Relaxed surfaces of InTlSe2 (P63/mmc)

Miller indices refer to the conventional cell with roughly a = 4.0 Å, c = 15.4 Å. A slab's termination, or an adsorbate's site, needn't be the most stable one. Unless it was free, the lattice is the bulk crystal's, which may come from another functional.

A (0001) slab (4 In, 8 Se and 4 Tl atoms), relaxed in r2SCAN+rVV10:
16
Lattice="4.0058 0 0 0 6.9382 0 0 0 29.7213" pbc="T T F"
Tl 2.003 5.8 7.55
Se 2.003 1.163 9.5
Se 0 4.623 9.48
In 0 0.018 10.979
In 2.003 3.445 11.073
Se 2.003 5.769 12.547
Se 0 2.31 12.566
Tl 0 4.625 14.773
Tl 2.003 1.156 14.948
Se 0 2.3 17.174
Se 2.003 5.779 17.155
In 0 6.914 18.648
In 2.003 3.487 18.743
Se 2.003 1.153 20.241
Se 0 4.632 20.221
Tl 0 2.331 22.172

A (0001) slab (2 In, 4 Se and 2 Tl atoms), relaxed in r2SCAN+rVV10 with the first 3 atoms held:
8
Lattice="4.0058 0 0 -2.0029 3.4691 0 0 0 27.4189" pbc="T T F"
In 0 0 11.03
Se 0 2.313 12.558
Tl 2.003 1.156 14.861
Tl 0 2.313 7.366
Se 2.003 1.156 9.296
Se 0 2.313 16.78
In 0 0 18.56
Se 2.003 1.156 19.884

A (10-12) slab (8 In, 16 Se and 8 Tl atoms), relaxed in r2SCAN+rVV10:
32
Lattice="4.0058 0 0 0 16.8191 0 0 0 27.248" pbc="T T F"
Se 0 11.821 7.156
Tl 0 8.864 8.128
Se 2.003 6 8.428
In 2.003 12.22 8.818
Se 2.003 2.41 9.248
In 0 4.435 9.185
Tl 0 0.05 9.391
Se 2.003 10.04 10.396
Se 0 13.419 10.46
Tl 2.003 7.066 11.488
Se 0 4.561 11.849
In 2.003 2.657 12.017
In 0 11.127 12.037
Se 0 0.835 12.392
Tl 2.003 14.897 12.376
Se 0 8.755 13.562
Se 2.003 12.004 13.686
Se 2.003 3.105 14.856
Tl 0 5.862 14.872
In 0 1.283 15.231
In 2.003 9.632 15.21
Se 2.003 16.198 15.399
Tl 0 13.693 15.76
Se 2.003 7.34 16.788
Se 0 10.719 16.852
Tl 2.003 3.889 17.857
Se 0 1.53 18
In 2.003 16.324 18.062
In 0 8.538 18.43
Se 0 14.758 18.82
Tl 2.003 11.895 19.12
Se 2.003 8.937 20.092

A (10-10) slab (6 In, 12 Se and 6 Tl atoms), relaxed in r2SCAN+rVV10 with the first 8 atoms held:
24
Lattice="4.0058 0 0 0 15.3213 0 0 0 25.9637" pbc="T T F"
Tl 2.003 3.83 11.825
Se 2.003 9.189 11.825
Se 2.003 13.793 11.825
In 0 0 12.982
In 0 7.661 12.982
Se 2.003 1.528 14.138
Se 2.003 6.133 14.138
Tl 2.003 11.491 14.138
Tl 2.003 11.491 7.302
Se 0 9.065 8.219
Se 0 13.917 8.219
In 2.003 7.821 9.579
In 2.003 15.161 9.579
Se 0 1.494 10.563
Se 0 6.166 10.563
Tl 0 11.491 10.598
Tl 0 3.83 15.366
Se 0 9.155 15.4
Se 0 13.827 15.4
In 2.003 0.16 16.385
In 2.003 7.5 16.385
Se 0 1.405 17.745
Se 0 6.256 17.745
Tl 2.003 3.83 18.661

A (10-13) slab (8 In, 16 Se and 8 Tl atoms), relaxed in r2SCAN+rVV10 with the first 9 atoms held:
32
Lattice="4.0058 0 0 2.0029 18.5218 0 0 0 26.6392" pbc="T T F"
In 4.006 8.775 11.885
Se 4.006 6.212 12.939
Tl 2.003 12.594 13.08
Se 2.003 0.453 13.222
In 2.003 17.062 13.32
Se 4.006 15.148 13.418
Tl 4.006 3.008 13.559
Se 2.003 9.389 13.7
In 2.003 6.826 14.754
Se 4.006 10.297 7.234
Tl 4.006 7.401 7.703
In 2.003 10.449 8.991
Se 4.006 2.292 9.994
Se 2.003 7.948 10.047
Tl 4.006 14.812 10.361
Se 2.003 17.167 10.487
In 2.003 0.643 10.575
Tl 2.003 4.831 10.81
Se 4.006 11.283 10.762
Se 2.003 4.225 15.731
Tl 4.006 10.731 16.074
Se 2.003 13.238 16.07
Se 2.003 17.063 16.079
In 4.006 15.12 16.348
Tl 2.003 0.869 16.475
Se 4.006 7.539 16.535
In 4.006 5.089 17.631
In 2.003 12.962 18.777
Tl 2.003 8.387 19.035
Se 4.006 14.849 18.996
Se 4.006 11.141 19.141
Se 2.003 5.135 19.314
